Relaxed crystal structures

Sc2RuAl3 (P63/mmc), relaxed in PBEsol:
{"group": "P6_3/mmc", "cell": {"a": 5.257, "c": 8.47}, "sites": [["Sc", "4f", "1/3", "2/3", 0.0545], ["Ru", "2a", 0, 0, 0], ["Al", "6h", 0.8349, 0.6698, 0.25]]}

Sc11Rh4Al9 (Cmmm), relaxed in r2SCAN:
{"group": "Cmmm", "cell": {"a": 13.508, "b": 20.27, "c": 3.275}, "sites": [["Sc", "2a", 0, 0, 0], ["Sc", "4g", 0.307, 0, 0], ["Sc", "4i", 0, 0.1605, 0], ["Sc", "4i", 0, 0.3728, 0], ["Sc", "8p", 0.2378, 0.173, 0], ["Rh", "8q", 0.1566, 0.3973, 0.5], ["Al", "2c", 0.5, 0, 0.5], ["Al", "8q", 0.1023, 0.2657, 0.5], ["Al", "8q", 0.1466, 0.0698, 0.5]]}

Sc2CuAl3 (R-3m), relaxed in r2SCAN:
{"group": "R-3m", "cell": {"a": 5.329, "c": 12.47}, "sites": [["Sc", "6c", 0, 0, 0.3754], ["Cu", "3a", 0, 0, 0], ["Al", "9d", 0.5, 0, 0.5]]}

Sc2CuAl3 (P63/mmc), relaxed in r2SCAN:
{"group": "P6_3/mmc", "cell": {"a": 5.328, "c": 8.307}, "sites": [["Sc", "4f", "1/3", "2/3", 0.0664], ["Cu", "2a", 0, 0, 0], ["Al", "6h", 0.8321, 0.6642, 0.25]]}
